Relaxed structures: Pm-3m TiIr3(110) on Pnma LaRhO3(100)

2 cells of TiIr3(110) on 1 of LaRhO3(100), with [1-10] along [001]; the film is strained by +2.6% and +1.5% in the plane and −0.9% along its normal. The learned potential PET-MAD placed the film on the substrate, for up to three pairs of terminations. DFT then relaxed up to 6 Å on each side of the interface, with the rest of the substrate held and the rest of the film rigid, and the same atoms of each slab alone.

The strained slab of Pm-3m TiIr3(110) alone (30 Ir and 10 Ti atoms), relaxed in r2SCAN+rVV10:
40
Lattice="5.5137 0 0 0 7.8813 0 0 0 25.6" pbc="T T F"
Ti 1.143 3.937 6.928
Ir 3.9 3.936 6.924
Ti 1.143 7.878 6.928
Ir 3.9 7.877 6.924
Ir 2.531 1.966 8.016
Ir 5.271 1.966 8.014
Ir 2.531 5.907 8.016
Ir 5.271 5.907 8.014
Ir 1.144 3.936 9.402
Ir 1.144 7.877 9.402
Ti 3.901 3.938 9.46
Ti 3.9 7.878 9.459
Ir 2.527 1.967 10.745
Ir 5.273 1.967 10.745
Ir 2.527 5.907 10.745
Ir 5.273 5.907 10.745
Ti 1.144 3.936 12.098
Ir 3.899 3.938 12.097
Ti 1.144 7.877 12.098
Ir 3.899 7.878 12.097
Ir 2.523 1.965 13.443
Ir 5.279 1.967 13.442
Ir 2.523 5.906 13.443
Ir 5.279 5.907 13.442
Ir 1.145 3.937 14.777
Ti 3.9 3.938 14.801
Ir 1.145 7.878 14.777
Ti 3.9 7.879 14.801
Ir 2.515 1.968 16.127
Ir 5.287 1.963 16.125
Ir 2.515 5.908 16.127
Ir 5.287 5.904 16.125
Ti 1.146 0.002 17.486
Ti 1.146 3.943 17.486
Ir 3.902 3.937 17.499
Ir 3.902 7.878 17.499
Ir 2.479 1.966 18.702
Ir 5.332 1.969 18.7
Ir 2.479 5.906 18.702
Ir 5.332 5.909 18.7

The interface (30 Ir, 16 La, 48 O, 16 Rh and 10 Ti atoms), relaxed in r2SCAN+rVV10:
120
Lattice="5.5137 0 0 0 7.8813 0 0 0 50.4" pbc="T T F"
O 4.577 0.152 7.502
O 4.574 3.784 7.504
La 5.465 5.908 8.145
O 2.372 1.965 8.315
Rh 2.915 0.082 8.552
Rh 2.913 3.846 8.554
O 3.226 5.907 8.596
La 5.485 1.969 8.657
O 1.098 4.309 9.589
O 1.102 7.502 9.592
O 3.773 0.321 10.322
O 3.771 3.627 10.325
La 2.617 5.912 10.981
O 0.523 1.97 11.071
Rh 0.001 0.001 11.297
Rh 0.002 3.937 11.298
O 4.974 5.91 11.452
La 2.795 1.972 11.716
O 1.662 4.318 12.489
O 1.657 7.504 12.493
O 4.436 0.39 13.052
O 4.436 3.55 13.052
La 0.083 5.911 13.85
O 2.22 1.97 14.067
Rh 2.757 0 14.197
Rh 2.757 3.941 14.197
O 3.294 5.911 14.328
La 5.431 1.97 14.544
O 1.078 4.331 15.343
O 1.078 7.491 15.343
O 3.834 0.39 15.912
O 3.834 3.55 15.912
La 2.674 5.911 16.71
O 0.537 1.97 16.927
Rh 0 0 17.058
Rh 0 3.941 17.058
O 4.977 5.911 17.188
La 2.84 1.97 17.405
O 1.679 4.331 18.203
O 1.679 7.491 18.203
O 4.436 0.39 18.772
O 4.436 3.55 18.772
La 0.083 5.911 19.571
O 2.22 1.97 19.787
Rh 2.757 0 19.918
Rh 2.757 3.941 19.918
O 3.294 5.911 20.049
La 5.431 1.97 20.265
O 1.078 4.331 21.064
O 1.078 7.491 21.064
O 3.834 0.39 21.633
O 3.834 3.55 21.633
La 2.674 5.911 22.431
O 0.537 1.97 22.648
Rh 0 0 22.779
Rh 0 3.941 22.779
O 4.977 5.911 22.909
La 2.84 1.97 23.126
O 1.679 4.331 23.924
O 1.679 7.491 23.924
O 4.461 0.395 24.462
O 4.462 3.545 24.462
La 0.133 5.911 25.41
Rh 2.788 3.952 25.598
Rh 2.788 7.869 25.598
O 2.272 1.97 25.658
O 3.311 5.91 25.711
La 5.414 1.97 25.998
O 1.223 4.229 26.86
O 1.224 7.591 26.86
O 3.942 0.321 27.228
O 3.941 3.618 27.228
La 2.719 5.91 28.073
La 2.61 1.969 28.323
O 5.159 5.91 28.414
O 0.217 1.969 28.5
Rh 5.413 3.981 28.867
Rh 5.413 7.839 28.867
O 2.636 4.038 29.668
O 2.636 7.781 29.668
Ir 1.217 3.975 31.038
Ir 4.098 3.955 31.02
Ir 1.218 7.844 31.038
Ir 4.098 7.864 31.02
Ir 2.652 1.969 32.341
Ti 5.412 1.968 32.339
Ir 2.651 5.909 32.374
Ti 5.398 5.909 32.367
Ir 1.267 0.005 33.659
Ir 4.031 0.006 33.651
Ir 1.267 3.932 33.659
Ir 4.031 3.931 33.651
Ti 2.649 1.968 35.022
Ir 5.405 1.968 35.016
Ti 2.652 5.909 35.022
Ir 5.407 5.909 35.018
Ir 1.27 3.939 36.36
Ir 4.028 3.938 36.361
Ir 1.27 7.88 36.36
Ir 4.028 7.878 36.361
Ir 2.648 1.97 37.706
Ti 5.405 1.968 37.706
Ir 2.648 5.911 37.706
Ti 5.405 5.909 37.706
Ir 1.273 3.938 39.059
Ir 4.028 3.937 39.059
Ir 1.273 7.878 39.059
Ir 4.028 7.878 39.059
Ti 2.646 1.97 40.36
Ir 5.409 1.969 40.385
Ti 2.646 5.911 40.36
Ir 5.409 5.91 40.385
Ir 1.271 3.937 41.804
Ir 4.033 3.937 41.797
Ir 1.271 7.878 41.804
Ir 4.033 7.877 41.797
Ir 2.652 1.966 42.904
Ti 5.405 1.971 42.873
Ir 2.652 5.907 42.904
Ti 5.405 5.911 42.873

The strained slab of Pm-3m TiIr3(110) alone (30 Ir and 10 Ti atoms), relaxed in r2SCAN+rVV10:
40
Lattice="5.5137 0 0 0 7.8813 0 0 0 25.6" pbc="T T F"
Ir 1.229 3.935 6.909
Ir 4.105 3.935 6.909
Ir 1.229 7.875 6.909
Ir 4.105 7.876 6.909
Ir 2.666 1.965 8.146
Ir 2.666 5.905 8.146
Ti 5.422 1.965 8.159
Ti 5.422 5.906 8.159
Ir 1.3 3.935 9.475
Ir 4.032 3.935 9.475
Ir 1.3 7.876 9.475
Ir 4.032 7.875 9.475
Ti 2.666 1.965 10.844
Ir 5.423 1.964 10.836
Ti 2.666 5.905 10.844
Ir 5.423 5.905 10.836
Ir 1.288 3.935 12.156
Ir 4.046 3.934 12.157
Ir 1.288 7.876 12.156
Ir 4.046 7.874 12.157
Ir 2.665 1.966 13.502
Ti 5.423 1.964 13.503
Ir 2.665 5.907 13.502
Ti 5.423 5.905 13.503
Ir 1.29 3.934 14.856
Ir 4.045 3.933 14.856
Ir 1.29 7.874 14.856
Ir 4.045 7.874 14.856
Ti 2.663 1.966 16.157
Ir 5.426 1.965 16.181
Ti 2.663 5.907 16.157
Ir 5.426 5.906 16.181
Ir 1.289 3.933 17.6
Ir 4.051 3.933 17.594
Ir 1.289 7.874 17.6
Ir 4.051 7.873 17.594
Ir 2.669 1.962 18.701
Ti 5.423 1.967 18.67
Ir 2.669 5.903 18.701
Ti 5.423 5.907 18.67

The interface (30 Ir, 16 La, 48 O, 16 Rh and 10 Ti atoms), relaxed in r2SCAN+rVV10:
120
Lattice="5.5137 0 0 0 7.8813 0 0 0 50.4" pbc="T T F"
O 0.769 3.782 7.414
O 4.546 7.867 7.426
O 2.494 1.834 8.109
La 5.409 5.768 8.236
La 5.453 1.83 8.505
O 3.092 5.752 8.538
Rh 2.888 7.808 8.497
Rh 2.443 3.696 8.56
O 1.068 7.503 9.505
O 4.052 3.386 9.914
O 1.229 4.506 9.854
O 3.78 0.299 10.238
O 0.588 1.946 10.981
La 2.694 5.976 11.013
Rh 0.016 0.002 11.237
Rh 0.024 3.881 11.28
O 5.002 5.882 11.39
La 2.872 2.018 11.597
O 1.663 7.54 12.429
O 1.665 4.33 12.46
O 4.436 0.39 12.99
O 4.436 3.55 12.99
La 0.083 5.911 13.789
O 2.22 1.97 14.005
Rh 2.757 0 14.136
Rh 2.757 3.941 14.136
O 3.294 5.911 14.267
La 5.431 1.97 14.483
O 1.078 4.331 15.282
O 1.078 7.491 15.282
O 3.834 0.39 15.85
O 3.834 3.55 15.85
La 2.674 5.911 16.649
O 0.537 1.97 16.866
Rh 0 0 16.996
Rh 0 3.941 16.996
O 4.977 5.911 17.127
La 2.84 1.97 17.343
O 1.679 4.331 18.142
O 1.679 7.491 18.142
O 4.436 0.39 18.711
O 4.436 3.55 18.711
La 0.083 5.911 19.509
O 2.22 1.97 19.726
Rh 2.757 0 19.857
Rh 2.757 3.941 19.857
O 3.294 5.911 19.987
La 5.431 1.97 20.204
O 1.078 4.331 21.003
O 1.078 7.491 21.003
O 3.834 0.39 21.571
O 3.834 3.55 21.571
La 2.674 5.911 22.37
O 0.537 1.97 22.586
Rh 0 0 22.717
Rh 0 3.941 22.717
O 4.977 5.911 22.848
La 2.84 1.97 23.064
O 1.679 4.331 23.863
O 1.679 7.491 23.863
O 4.451 0.366 24.43
O 4.448 3.538 24.429
La 0.079 5.898 25.281
O 2.219 1.943 25.48
Rh 2.753 3.912 25.562
Rh 2.754 7.85 25.565
O 3.269 5.884 25.721
La 5.424 1.95 25.926
O 1.139 7.487 26.734
O 1.161 4.319 26.754
O 3.791 3.539 27.227
O 3.819 0.323 27.333
La 2.711 5.877 28.072
O 0.516 1.956 28.281
O 5.04 5.875 28.287
Rh 0.186 3.973 28.495
La 2.789 1.95 28.621
Rh 5.437 7.831 28.555
O 1.705 7.61 29.619
O 4.506 3.449 29.962
Ir 3.381 7.742 31.032
Ti 0.493 3.91 31.093
Ti 0.52 7.773 31.119
Ir 3.087 3.95 31.241
Ir 4.595 1.828 32.345
Ir 1.886 1.913 32.294
Ir 4.651 5.896 32.345
Ir 1.922 5.871 32.374
Ir 0.474 3.869 33.696
Ir 0.531 7.841 33.719
Ti 3.304 3.865 33.802
Ti 3.243 7.84 33.75
Ir 1.889 1.912 35.033
Ir 4.63 1.917 35.027
Ir 1.886 5.859 35.038
Ir 4.632 5.856 35.029
Ti 0.512 3.881 36.389
Ir 3.268 3.883 36.389
Ti 0.512 7.822 36.389
Ir 3.268 7.824 36.389
Ir 1.892 1.91 37.735
Ir 4.647 1.912 37.734
Ir 1.892 5.851 37.735
Ir 4.647 5.853 37.734
Ir 0.513 3.883 39.069
Ti 3.268 3.884 39.092
Ir 0.513 7.823 39.069
Ti 3.268 7.824 39.092
Ir 1.884 1.913 40.418
Ir 4.656 1.908 40.417
Ir 4.656 5.849 40.417
Ir 1.884 5.854 40.418
Ti 0.515 3.888 41.778
Ir 3.27 3.883 41.791
Ti 0.515 7.829 41.778
Ir 3.27 7.823 41.791
Ir 1.848 1.911 42.993
Ir 4.701 1.914 42.991
Ir 1.848 5.851 42.993
Ir 4.701 5.855 42.991
